Relaxed surfaces of NiW2O6 (P42/mnm)

Miller indices refer to the conventional cell with roughly a = 4.8 Å, c = 8.7 Å. A slab's termination, or an adsorbate's site, needn't be the most stable one. Unless it was free, the lattice is the bulk crystal's, which may come from another functional.

A (110) slab with OH added as an adsorbate (1 H, 12 Ni, 73 O and 24 W atoms, net moment 3 μB), relaxed in r2SCAN+U with the first 30 atoms held:
110
Lattice="8.7496 0 0 0 13.3062 0 0 0 24.2836" pbc="T T F"
O 1.52 3.352 6.225
O 7.15 3.373 6.217
O 1.558 9.931 6.192
O 7.251 9.923 6.173
O 4.34 9.983 6.167
O 4.357 3.321 6.257
O 8.692 1.375 7.241
O 0.033 5.416 7.21
O 5.907 7.886 7.245
W 2.877 3.255 7.345
O 0.079 7.938 7.318
W 2.917 10.036 7.297
W 5.942 9.963 7.33
O 0.013 11.879 7.321
O 5.916 12.035 7.256
Ni 4.358 0 7.446
O 2.806 1.332 7.364
O 2.816 5.315 7.369
Ni 4.358 6.623 7.447
O 2.833 7.945 7.35
O 2.853 11.929 7.442
O 5.817 1.395 7.478
W 5.907 3.321 7.459
Ni 8.725 3.378 7.46
O 5.798 5.245 7.522
Ni 0.038 9.914 7.484
W 7.31 6.643 7.709
W 1.284 13.287 7.683
W 7.349 13.305 7.683
W 1.454 6.654 7.791
O 4.397 9.918 8.697
O 4.256 3.306 8.781
O 1.544 3.327 8.944
O 1.618 9.93 8.947
O 7.187 9.941 8.948
O 7.14 3.319 8.967
O 4.416 6.668 9.386
O 4.389 13.299 9.375
O 7.179 0.063 9.546
O 1.565 13.276 9.534
O 1.507 6.626 9.581
O 7.212 6.555 9.592
W 1.442 3.301 10.846
W 3.195 6.634 10.848
Ni 4.35 9.942 10.833
W 7.254 9.933 10.84
W 1.439 9.97 10.832
O 8.745 11.282 10.832
O 5.813 11.393 10.834
W 3.12 13.276 10.816
Ni 8.724 13.295 10.801
O 2.863 1.851 10.879
O 5.813 1.887 10.916
O 8.732 2.009 10.868
Ni 4.324 3.308 10.869
O 5.766 4.632 10.918
O 8.717 4.614 10.91
O 2.874 4.76 10.873
W 5.707 6.629 10.934
Ni 8.685 6.633 10.917
O 2.881 8.501 10.899
O 5.796 8.594 10.894
O 8.733 8.633 10.916
O 2.901 11.406 10.859
W 5.663 13.276 10.863
W 7.22 3.331 10.991
O 1.543 6.603 12.171
O 7.218 13.228 12.161
O 1.496 13.268 12.16
O 4.366 0.013 12.34
O 4.378 6.598 12.382
O 7.219 6.621 12.374
O 1.579 3.296 12.788
O 7.141 10.011 12.792
O 1.554 10.056 12.761
O 7.167 3.309 12.875
O 4.305 9.964 13.006
O 4.387 3.311 13.103
W 1.416 0.025 13.933
W 1.503 6.66 13.94
W 7.364 0.023 14.015
Ni 0.035 3.356 14.249
O 0.122 7.921 14.158
Ni 8.732 9.999 14.172
Ni 4.396 0.006 14.294
O 0.113 5.421 14.308
Ni 4.342 6.663 14.289
W 7.232 6.665 14.276
O 5.782 8.01 14.267
O 5.864 11.939 14.284
O 2.831 1.264 14.432
O 0.086 1.351 14.44
W 2.808 3.262 14.402
O 5.806 5.3 14.409
O 2.78 5.377 14.43
O 2.768 7.945 14.391
W 5.824 10.024 14.371
W 2.806 10.068 14.367
O 5.943 1.326 14.463
W 5.822 3.322 14.518
O 0.019 12.051 14.513
O 2.819 12.073 14.456
O 7.264 3.397 15.522
O 1.485 9.928 15.517
O 7.216 9.86 15.461
O 4.407 10.03 15.531
O 4.404 3.278 15.639
O 1.541 3.377 15.605
O 7.382 6.911 16.141
H 7.447 7.782 16.554

A (110) slab with O added as an adsorbate (12 Ni, 73 O and 24 W atoms), relaxed in r2SCAN+U with the first 30 atoms held:
109
Lattice="8.7496 0 0 0 13.3062 0 0 0 24.2836" pbc="T T F"
O 1.52 3.352 6.225
O 7.15 3.373 6.217
O 1.558 9.931 6.192
O 7.251 9.923 6.173
O 4.34 9.983 6.167
O 4.357 3.321 6.257
O 8.692 1.375 7.241
O 0.033 5.416 7.21
O 5.907 7.886 7.245
W 2.877 3.255 7.345
O 0.079 7.938 7.318
W 2.917 10.036 7.297
W 5.942 9.963 7.33
O 0.013 11.879 7.321
O 5.916 12.035 7.256
Ni 4.358 0 7.446
O 2.806 1.332 7.364
O 2.816 5.315 7.369
Ni 4.358 6.623 7.447
O 2.833 7.945 7.35
O 2.853 11.929 7.442
O 5.817 1.395 7.478
W 5.907 3.321 7.459
Ni 8.725 3.378 7.46
O 5.798 5.245 7.522
Ni 0.038 9.914 7.484
W 7.31 6.643 7.709
W 1.284 13.287 7.683
W 7.349 13.305 7.683
W 1.454 6.654 7.791
O 4.402 9.915 8.702
O 4.261 3.308 8.782
O 1.552 3.331 8.938
O 1.625 9.934 8.941
O 7.18 9.947 8.945
O 7.141 3.318 8.96
O 4.456 6.647 9.418
O 4.383 13.296 9.37
O 7.181 0.061 9.545
O 1.561 13.271 9.535
O 7.215 6.537 9.584
O 1.513 6.628 9.578
Ni 4.365 9.94 10.826
W 7.264 9.949 10.837
W 1.45 9.964 10.832
O 8.748 11.277 10.829
O 5.815 11.399 10.826
W 3.115 13.277 10.814
Ni 8.722 13.296 10.801
O 2.869 1.857 10.873
O 5.806 1.888 10.898
O 8.733 2.012 10.85
W 1.446 3.304 10.85
Ni 4.326 3.312 10.871
O 8.714 4.606 10.886
O 5.783 4.672 10.89
O 2.879 4.768 10.87
W 3.187 6.637 10.852
Ni 8.677 6.632 10.928
O 2.899 8.5 10.875
O 5.819 8.544 10.858
O 8.732 8.644 10.879
O 2.907 11.402 10.868
W 5.657 13.282 10.856
W 7.226 3.324 10.976
W 5.759 6.634 10.972
O 1.528 6.633 12.148
O 7.159 6.614 12.243
O 7.212 13.237 12.157
O 1.499 13.282 12.153
O 4.363 0.018 12.33
O 4.404 6.596 12.375
O 1.568 3.328 12.777
O 7.162 3.264 12.846
O 1.553 9.978 12.752
O 7.134 10.015 12.767
O 4.336 9.945 12.979
O 4.387 3.301 13.071
W 1.427 0.019 13.933
W 1.453 6.654 13.911
W 7.406 0.018 14.007
Ni 0.008 3.375 14.244
Ni 8.725 9.94 14.176
Ni 4.361 0.005 14.279
O 5.906 5.264 14.326
O 8.715 5.424 14.299
Ni 4.372 6.647 14.299
O 8.707 7.879 14.257
O 5.897 8.007 14.276
O 5.851 11.972 14.261
O 2.82 1.281 14.412
O 5.93 1.309 14.435
W 2.797 3.333 14.402
O 2.841 5.391 14.433
O 2.843 7.912 14.405
W 2.802 9.972 14.364
W 5.824 10.091 14.353
O 2.805 12.04 14.408
O 0.088 1.348 14.461
W 5.815 3.25 14.484
O 0.034 12.021 14.476
W 7.183 6.663 14.595
O 7.207 9.947 15.436
O 7.237 3.362 15.513
O 1.479 9.917 15.506
O 4.411 10.004 15.507
O 4.401 3.306 15.608
O 1.516 3.382 15.588
O 7.204 6.677 16.288

A (110) slab with O added as an adsorbate (12 Ni, 73 O and 24 W atoms, net moment 2 μB), relaxed in r2SCAN+U with the first 30 atoms held:
109
Lattice="8.7496 0 0 0 13.3062 0 0 0 24.2836" pbc="T T F"
O 1.52 3.352 6.225
O 7.15 3.373 6.217
O 1.558 9.931 6.192
O 7.251 9.923 6.173
O 4.34 9.983 6.167
O 4.357 3.321 6.257
O 8.692 1.375 7.241
O 0.033 5.416 7.21
O 5.907 7.886 7.245
W 2.877 3.255 7.345
O 0.079 7.938 7.318
W 2.917 10.036 7.297
W 5.942 9.963 7.33
O 0.013 11.879 7.321
O 5.916 12.035 7.256
Ni 4.358 0 7.446
O 2.806 1.332 7.364
O 2.816 5.315 7.369
Ni 4.358 6.623 7.447
O 2.833 7.945 7.35
O 2.853 11.929 7.442
O 5.817 1.395 7.478
W 5.907 3.321 7.459
Ni 8.725 3.378 7.46
O 5.798 5.245 7.522
Ni 0.038 9.914 7.484
W 7.31 6.643 7.709
W 1.284 13.287 7.683
W 7.349 13.305 7.683
W 1.454 6.654 7.791
O 4.399 9.912 8.702
O 4.258 3.31 8.782
O 1.549 3.331 8.936
O 1.623 9.934 8.938
O 7.176 9.94 8.949
O 7.138 3.322 8.961
O 4.461 6.648 9.413
O 4.386 13.297 9.371
O 7.176 0.066 9.544
O 1.561 13.275 9.533
O 7.22 6.541 9.588
O 1.508 6.628 9.579
O 8.725 2.014 10.847
W 1.442 3.302 10.845
W 3.188 6.638 10.839
Ni 4.361 9.94 10.827
W 1.444 9.97 10.827
W 7.261 9.951 10.848
O 8.741 11.281 10.815
O 5.81 11.396 10.828
W 3.118 13.277 10.813
Ni 8.719 13.299 10.794
O 2.868 1.856 10.868
O 5.804 1.894 10.903
Ni 4.323 3.313 10.869
O 8.718 4.608 10.894
O 5.778 4.678 10.889
O 2.874 4.769 10.868
Ni 8.678 6.634 10.936
O 2.892 8.501 10.878
O 5.813 8.54 10.863
O 8.736 8.644 10.887
O 2.907 11.404 10.857
W 5.659 13.282 10.86
W 7.222 3.325 10.984
W 5.762 6.635 10.974
O 7.214 13.233 12.149
O 1.491 13.276 12.147
O 1.542 6.633 12.16
O 4.362 0.02 12.334
O 7.16 6.614 12.265
O 4.39 6.592 12.362
O 1.548 10.035 12.745
O 1.571 3.29 12.771
O 7.156 3.299 12.849
O 7.134 9.995 12.767
O 4.308 9.943 12.986
O 4.369 3.307 13.077
W 1.409 0.024 13.923
W 1.488 6.656 13.929
W 7.353 0.018 14.008
Ni 0.022 3.357 14.23
O 0.1 7.9 14.227
Ni 8.734 9.984 14.167
Ni 4.394 0.001 14.289
O 0.099 5.415 14.262
Ni 4.353 6.661 14.269
O 5.797 8.011 14.306
O 5.852 11.932 14.256
O 0.078 1.346 14.435
O 2.824 1.261 14.426
O 5.937 1.329 14.441
W 2.803 3.258 14.396
O 5.796 5.281 14.37
O 2.771 5.378 14.404
O 2.765 7.941 14.367
W 5.818 10.005 14.38
W 2.806 10.061 14.355
O 2.813 12.069 14.429
W 5.808 3.343 14.502
O 0.015 12.043 14.486
W 7.248 6.667 14.607
O 7.228 9.915 15.432
O 7.254 3.394 15.5
O 1.485 9.931 15.499
O 4.395 10.039 15.526
O 4.39 3.265 15.624
O 1.523 3.389 15.581
O 7.289 6.675 16.292

A (110) slab with O2H added as an adsorbate (1 H, 12 Ni, 74 O and 24 W atoms, net moment 1 μB), relaxed in r2SCAN+U with the first 30 atoms held:
111
Lattice="8.7496 0 0 0 13.3062 0 0 0 24.2836" pbc="T T F"
O 1.52 3.352 6.225
O 7.15 3.373 6.217
O 1.558 9.931 6.192
O 7.251 9.923 6.173
O 4.34 9.983 6.167
O 4.357 3.321 6.257
O 8.692 1.375 7.241
O 0.033 5.416 7.21
O 5.907 7.886 7.245
W 2.877 3.255 7.345
O 0.079 7.938 7.318
W 2.917 10.036 7.297
W 5.942 9.963 7.33
O 0.013 11.879 7.321
O 5.916 12.035 7.256
Ni 4.358 0 7.446
O 2.806 1.332 7.364
O 2.816 5.315 7.369
Ni 4.358 6.623 7.447
O 2.833 7.945 7.35
O 2.853 11.929 7.442
O 5.817 1.395 7.478
W 5.907 3.321 7.459
Ni 8.725 3.378 7.46
O 5.798 5.245 7.522
Ni 0.038 9.914 7.484
W 7.31 6.643 7.709
W 1.284 13.287 7.683
W 7.349 13.305 7.683
W 1.454 6.654 7.791
O 4.403 9.9 8.704
O 4.264 3.323 8.785
O 1.554 3.333 8.931
O 1.628 9.932 8.935
O 7.134 3.331 8.962
O 7.171 9.932 8.952
O 4.388 6.641 9.419
O 4.397 13.287 9.368
O 7.189 0.059 9.545
O 1.565 13.266 9.533
O 7.196 6.536 9.582
O 1.509 6.62 9.583
O 2.889 1.852 10.838
O 8.728 2.002 10.839
W 1.454 3.287 10.85
Ni 4.376 9.936 10.849
W 1.457 9.971 10.833
O 8.745 11.277 10.819
O 2.925 11.397 10.85
O 5.818 11.39 10.823
W 3.127 13.27 10.81
Ni 8.728 13.291 10.804
O 5.804 1.891 10.879
Ni 4.335 3.305 10.885
O 8.72 4.591 10.885
O 5.807 4.705 10.926
O 2.875 4.759 10.886
W 3.132 6.636 10.906
W 5.676 6.627 10.887
Ni 8.708 6.622 10.899
O 2.898 8.504 10.877
O 5.842 8.507 10.879
O 8.743 8.641 10.867
W 7.275 9.948 10.854
W 5.668 13.273 10.859
W 7.233 3.304 10.984
O 1.514 13.279 12.146
O 7.219 6.629 12.24
O 1.519 6.654 12.192
O 7.211 13.23 12.158
O 4.371 0.028 12.329
O 4.387 6.607 12.372
O 1.579 10.028 12.735
O 1.61 3.239 12.752
O 7.125 3.229 12.835
O 7.128 10.003 12.758
O 4.349 9.899 12.984
O 4.383 3.324 13.091
W 1.469 0.015 13.933
O 0.017 5.168 13.921
W 7.333 0.017 14.024
W 1.324 6.641 14.001
W 7.424 6.643 14.116
O 0.021 8.101 14.096
Ni 0.016 3.252 14.192
Ni 8.745 10.061 14.181
Ni 4.365 6.661 14.309
O 5.831 11.913 14.254
Ni 4.385 13.305 14.29
W 2.803 3.338 14.398
O 5.926 5.314 14.377
O 2.793 5.4 14.403
O 2.775 7.901 14.377
O 5.945 7.933 14.364
W 2.812 9.95 14.357
W 5.837 9.998 14.391
O 2.843 12.034 14.406
O 0.098 1.296 14.46
O 2.84 1.288 14.459
O 5.922 1.334 14.466
W 5.827 3.354 14.518
O 0.03 12.082 14.497
O 7.27 3.348 15.519
O 4.411 9.929 15.522
O 1.501 9.975 15.514
O 7.233 9.978 15.458
O 1.505 3.448 15.587
O 4.4 3.36 15.628
O 7.931 6.434 16.046
O 0.629 6.354 16.143
H 0.76 5.407 16.371

A (110) slab with O2H added as an adsorbate (1 H, 12 Ni, 74 O and 24 W atoms, net moment 1 μB), relaxed in r2SCAN+U with the first 30 atoms held:
111
Lattice="8.7496 0 0 0 13.3062 0 0 0 24.2836" pbc="T T F"
O 1.52 3.352 6.225
O 7.15 3.373 6.217
O 1.558 9.931 6.192
O 7.251 9.923 6.173
O 4.34 9.983 6.167
O 4.357 3.321 6.257
O 8.692 1.375 7.241
O 0.033 5.416 7.21
O 5.907 7.886 7.245
W 2.877 3.255 7.345
O 0.079 7.938 7.318
W 2.917 10.036 7.297
W 5.942 9.963 7.33
O 0.013 11.879 7.321
O 5.916 12.035 7.256
Ni 4.358 0 7.446
O 2.806 1.332 7.364
O 2.816 5.315 7.369
Ni 4.358 6.623 7.447
O 2.833 7.945 7.35
O 2.853 11.929 7.442
O 5.817 1.395 7.478
W 5.907 3.321 7.459
Ni 8.725 3.378 7.46
O 5.798 5.245 7.522
Ni 0.038 9.914 7.484
W 7.31 6.643 7.709
W 1.284 13.287 7.683
W 7.349 13.305 7.683
W 1.454 6.654 7.791
O 4.401 9.899 8.704
O 4.264 3.313 8.785
O 1.553 3.331 8.933
O 1.624 9.927 8.935
O 7.172 9.926 8.949
O 7.134 3.327 8.959
O 4.446 6.652 9.408
O 4.387 13.299 9.371
O 7.182 0.059 9.543
O 1.564 13.268 9.532
O 7.209 6.548 9.596
O 1.504 6.626 9.58
O 8.736 2.003 10.835
O 2.893 4.759 10.848
W 3.173 6.627 10.847
Ni 4.368 9.935 10.831
W 1.452 9.966 10.829
W 7.267 9.95 10.846
O 8.745 11.274 10.806
O 2.915 11.397 10.846
O 5.807 11.389 10.808
W 3.119 13.272 10.814
Ni 8.726 13.289 10.796
O 2.869 1.855 10.866
O 5.816 1.89 10.894
W 1.447 3.302 10.853
Ni 4.336 3.289 10.891
O 8.716 4.61 10.871
O 5.802 4.696 10.922
W 5.714 6.617 10.938
Ni 8.675 6.631 10.932
O 2.896 8.495 10.869
O 5.841 8.511 10.899
O 8.735 8.64 10.891
W 5.662 13.274 10.858
W 7.243 3.306 10.988
O 1.546 6.587 12.124
O 7.212 13.218 12.142
O 1.5 13.267 12.144
O 4.367 0.012 12.33
O 7.171 6.596 12.35
O 4.361 6.615 12.359
O 1.56 10.025 12.739
O 1.565 3.34 12.764
O 7.184 3.279 12.836
O 7.12 10.043 12.756
O 4.311 9.963 12.981
O 4.366 3.244 13.058
W 1.422 0.033 13.928
W 1.482 6.677 13.897
W 7.358 0.041 14.003
O 0.027 7.98 14.008
O 5.82 5.242 14.22
O 5.809 8.057 14.231
Ni 8.702 9.995 14.153
Ni 4.374 0.018 14.288
Ni 0.018 3.384 14.271
Ni 4.369 6.662 14.295
W 7.261 6.704 14.317
W 5.783 10.049 14.349
O 5.854 11.949 14.265
O 2.817 1.277 14.416
O 5.934 1.325 14.438
O 0.084 1.365 14.413
W 2.797 3.333 14.397
O 0.047 5.441 14.421
O 2.85 5.381 14.414
O 2.835 7.936 14.426
W 2.773 10.008 14.372
O 2.805 12.054 14.424
W 5.8 3.352 14.485
O 0.01 12.067 14.507
O 7.23 3.374 15.508
O 1.442 9.93 15.505
O 7.184 9.881 15.46
O 4.381 10.024 15.519
O 4.392 3.321 15.615
O 1.529 3.355 15.599
O 6.694 6.416 16.163
O 7.732 7.408 16.324
H 7.297 8.305 16.332

A (110) slab with O2H added as an adsorbate (1 H, 12 Ni, 74 O and 24 W atoms, net moment 1 μB), relaxed in r2SCAN+U with the first 30 atoms held:
111
Lattice="8.7496 0 0 0 13.3062 0 0 0 24.2836" pbc="T T F"
O 1.52 3.352 6.225
O 7.15 3.373 6.217
O 1.558 9.931 6.192
O 7.251 9.923 6.173
O 4.34 9.983 6.167
O 4.357 3.321 6.257
O 8.692 1.375 7.241
O 0.033 5.416 7.21
O 5.907 7.886 7.245
W 2.877 3.255 7.345
O 0.079 7.938 7.318
W 2.917 10.036 7.297
W 5.942 9.963 7.33
O 0.013 11.879 7.321
O 5.916 12.035 7.256
Ni 4.358 0 7.446
O 2.806 1.332 7.364
O 2.816 5.315 7.369
Ni 4.358 6.623 7.447
O 2.833 7.945 7.35
O 2.853 11.929 7.442
O 5.817 1.395 7.478
W 5.907 3.321 7.459
Ni 8.725 3.378 7.46
O 5.798 5.245 7.522
Ni 0.038 9.914 7.484
W 7.31 6.643 7.709
W 1.284 13.287 7.683
W 7.349 13.305 7.683
W 1.454 6.654 7.791
O 4.401 9.895 8.704
O 4.265 3.318 8.785
O 1.556 3.328 8.934
O 1.627 9.928 8.932
O 7.17 9.926 8.949
O 7.133 3.328 8.963
O 4.386 6.647 9.42
O 4.396 13.304 9.368
O 7.187 0.066 9.545
O 1.564 13.274 9.533
O 7.196 6.547 9.582
O 1.51 6.628 9.582
Ni 4.37 9.933 10.842
W 1.455 9.979 10.827
W 7.266 9.955 10.849
O 8.739 11.28 10.804
O 2.929 11.4 10.829
O 5.806 11.392 10.803
W 3.127 13.275 10.81
Ni 8.727 13.294 10.803
O 2.884 1.855 10.859
O 5.812 1.895 10.897
O 8.73 2.006 10.852
W 1.452 3.295 10.856
Ni 4.339 3.302 10.892
O 8.721 4.601 10.869
O 5.805 4.704 10.914
O 2.882 4.758 10.872
W 3.132 6.632 10.908
W 5.678 6.623 10.888
Ni 8.709 6.632 10.897
O 2.886 8.501 10.895
O 5.839 8.506 10.892
O 8.741 8.653 10.881
W 5.668 13.277 10.859
W 7.239 3.311 10.991
O 1.512 13.262 12.144
O 1.514 6.6 12.194
O 7.221 6.591 12.241
O 7.21 13.218 12.155
O 4.37 0.009 12.33
O 4.388 6.595 12.372
O 7.095 10.047 12.747
O 1.586 10.088 12.728
O 1.599 3.293 12.759
O 7.152 3.281 12.846
O 4.318 9.904 12.998
O 4.408 3.328 13.084
W 1.467 0.03 13.929
O 0.009 8.158 13.855
W 7.317 0.026 14.022
W 1.314 6.679 14.001
W 7.44 6.697 14.114
Ni 8.736 10.094 14.125
O 0.028 5.221 14.162
Ni 4.381 0.009 14.293
Ni 0.023 3.273 14.251
Ni 4.363 6.664 14.307
O 5.93 7.96 14.332
O 5.822 11.918 14.274
O 0.093 1.311 14.408
O 2.853 1.29 14.412
W 2.806 3.366 14.4
O 5.953 5.345 14.408
O 2.774 5.412 14.407
O 2.781 7.909 14.364
W 2.807 9.981 14.35
W 5.834 10.006 14.397
O 5.919 1.342 14.456
W 5.831 3.386 14.518
O 2.826 12.031 14.453
O 0.026 12.103 14.519
O 7.248 9.963 15.442
O 7.256 3.317 15.541
O 1.469 9.849 15.505
O 4.405 9.942 15.528
O 1.537 3.324 15.597
O 4.404 3.39 15.624
O 7.945 6.974 16.035
O 0.642 7.058 16.121
H 0.775 8.021 16.287

A (110) slab (12 Ni, 72 O and 24 W atoms, net moment 2 μB), relaxed in r2SCAN+U with the first 30 atoms held:
108
Lattice="8.7496 0 0 0 13.3062 0 0 0 24.2836" pbc="T T F"
O 1.52 3.352 6.225
O 7.15 3.373 6.217
O 1.558 9.931 6.192
O 7.251 9.923 6.173
O 4.34 9.983 6.167
O 4.357 3.321 6.257
O 8.692 1.375 7.241
O 0.033 5.416 7.21
O 5.907 7.886 7.245
W 2.877 3.255 7.345
O 0.079 7.938 7.318
W 2.917 10.036 7.297
W 5.942 9.963 7.33
O 0.013 11.879 7.321
O 5.916 12.035 7.256
Ni 4.358 0 7.446
O 2.806 1.332 7.364
O 2.816 5.315 7.369
Ni 4.358 6.623 7.447
O 2.833 7.945 7.35
O 2.853 11.929 7.442
O 5.817 1.395 7.478
W 5.907 3.321 7.459
Ni 8.725 3.378 7.46
O 5.798 5.245 7.522
Ni 0.038 9.914 7.484
W 7.31 6.643 7.709
W 1.284 13.287 7.683
W 7.349 13.305 7.683
W 1.454 6.654 7.791
O 4.402 9.899 8.705
O 4.26 3.315 8.785
O 1.557 3.33 8.939
O 1.629 9.934 8.945
O 7.13 3.326 8.958
O 7.169 9.931 8.962
O 4.384 6.644 9.405
O 4.396 13.297 9.371
O 7.185 0.064 9.544
O 1.567 13.267 9.533
O 7.187 6.54 9.576
O 1.515 6.634 9.581
O 8.726 2.011 10.85
O 8.717 4.611 10.842
W 1.456 9.975 10.844
O 8.744 11.276 10.82
O 5.817 11.388 10.836
W 3.125 13.275 10.814
Ni 8.728 13.295 10.799
O 2.867 1.857 10.872
O 5.816 1.898 10.903
W 1.44 3.302 10.861
Ni 4.325 3.293 10.891
O 5.776 4.687 10.896
O 2.872 4.77 10.881
W 3.141 6.635 10.887
W 5.672 6.614 10.88
Ni 8.7 6.637 10.869
O 2.894 8.503 10.892
O 5.841 8.503 10.891
O 8.743 8.642 10.877
Ni 4.378 9.935 10.858
W 7.271 9.948 10.869
O 2.926 11.398 10.864
W 5.67 13.277 10.86
W 7.232 3.318 11.001
O 7.218 13.226 12.145
O 1.505 13.273 12.137
O 7.204 6.529 12.184
O 1.502 6.626 12.179
O 4.374 0.033 12.326
O 4.388 6.626 12.368
O 7.184 3.337 12.85
O 1.555 3.36 12.775
O 1.569 10.018 12.757
O 7.156 9.985 12.784
O 4.366 9.921 13.004
O 4.371 3.277 13.08
W 1.452 0.053 13.922
W 7.358 0.058 14.007
W 1.448 6.705 13.965
W 7.35 6.697 14.044
O 5.854 11.953 14.238
Ni 4.393 0.04 14.279
Ni 0.019 3.386 14.326
O 5.854 5.278 14.312
Ni 4.393 6.682 14.324
Ni 0.019 10.039 14.256
O 2.837 1.303 14.415
O 5.943 1.349 14.433
O 0.099 1.38 14.386
W 2.8 3.359 14.398
O 2.837 5.416 14.436
O 0.087 8.03 14.397
O 2.844 7.955 14.42
O 5.94 7.99 14.435
W 2.825 10.019 14.365
W 5.848 10.061 14.415
O 2.844 12.074 14.386
W 5.805 3.391 14.519
O 0.037 12.109 14.518
O 0.037 5.452 14.574
O 4.423 10.024 15.543
O 7.237 10.025 15.496
O 4.391 3.349 15.636
O 7.231 3.349 15.553
O 1.55 3.351 15.624
O 1.547 10.019 15.561
